Computed properties of Mg2VI6 (P-31m)

The starting structure is a guess, made by putting other elements into another crystal's structure, and relaxing or resizing it with learned potentials.

How was it computed?
VASP relaxed the cell in HSE06+D3, with PBE PAW potentials (Mg, V_sv, I_GW), a 500 eV cutoff, Gaussian smearing of 0.02 eV, 25% exact exchange screened at 0.2 1/Å, and energies, forces and stresses corrected to twice the k-points along each axis by r2SCAN's change. A copy was also relaxed with r2SCAN+D3(BJ) (our DFT code).

Computing times, on virtual CPUs of a shared AMD EPYC server
Method | k-points | One run
HSE06+D3 (VASP) | 2×2×2 | not given
r2SCAN+D3(BJ) (our DFT code) | 4×4×4 | 92 s on 1 CPU
r2SCAN+D3(BJ)-ATM (our DFT code) | 4×4×4 | 40 s on 1 CPU
r2SCAN+D3(BJ)+SOC (VASP) | 4×4×4 | not given
DSH (VASP) | 3×3×2 | not given
PBEsol+DMFT (w2dynamics) | 6×6×6 | not given
One run is the wall time to compute the 9-atom cell from scratch, at fixed geometry with those k-points, plus any analysis of its bands, orbitals and charges, which differs between methods. One run of DSH (VASP) leaves out the run for its permittivity. Semilocal runs correct the energies, forces and stresses of HSE06+D3 (VASP) for a coarse k-mesh, and a single run's time leaves them out. DMFT's k-points and times are for primitive cells, which can have fewer atoms, and one run covers its bands and all the iterations of its loop.

Spin-orbit coupling is left out of the properties listed below, though the crystal holds I. The formation energy's elemental references include the I2 molecule. HSE06+D3 (VASP): In tests on layered crystals, this functional mostly had a layer's own lattice within 1%, but put the layers 2 to 3% too far apart. The HSE06+D3 k-mesh is coarse, which can put its gap about 0.1 eV off. Bulk Mg2VI6 was computed with parallel spins. At its relaxed geometry under rVV10, the lower of two antiparallel starts ends within 15 meV per magnetic atom, so the true order is left open.

Where are the atoms?
data_Mg2VI6
_symmetry_space_group_name_H-M 'P-31m'
_symmetry_Int_Tables_number 162
_cell_length_a 7.151
_cell_length_b 7.151
_cell_length_c 7.025
_cell_angle_alpha 90
_cell_angle_beta 90
_cell_angle_gamma 120
loop_
_atom_site_label
_atom_site_fract_x
_atom_site_fract_y
_atom_site_fract_z
Mg1 0.3333 0.6667 0
V1 0 0 0
I1 0 0.3278 0.2332

What is known of its stability?
At 0 K, HSE06+D3 finds no imaginary vibration at the zone centre.

What does the calculation predict?
Property | Method and value
Band gap (eV) | HSE06+D3 gives 3.89, r2SCAN+D3(BJ) gives 2.34
Formation energy (eV/atom) | r2SCAN+D3(BJ) gives −1.343
Spin moment per atom (μB) | HSE06+D3 gives 0.33, r2SCAN+D3(BJ) gives 0.33
Volume per atom (Å³) | HSE06+D3 gives 34.57, r2SCAN+D3(BJ) gives 33.64

In HSE06+D3 the valence edge is mainly V d; the conduction edge is mainly V d. The hybrid DSH in the program VASP disagrees on the band gap, giving 5.43 eV. All-electron LDA in the program FLEUR disagrees on the band gap, giving 1.03 eV. Dynamical mean-field theory (PBEsol+DMFT in w2dynamics; U = 5.8 eV and J = 0.64 eV on V d; a static U of 3 eV on I p) describes the paramagnet at 600 K. Such results depend on U and J, and a gap is typically 0.6 eV off. The paramagnet is an insulator, whose states are 86% V d just below the gap and 81% just above. It has a gap of about 2.8 eV and unscreened d moments of up to 3.0 μB.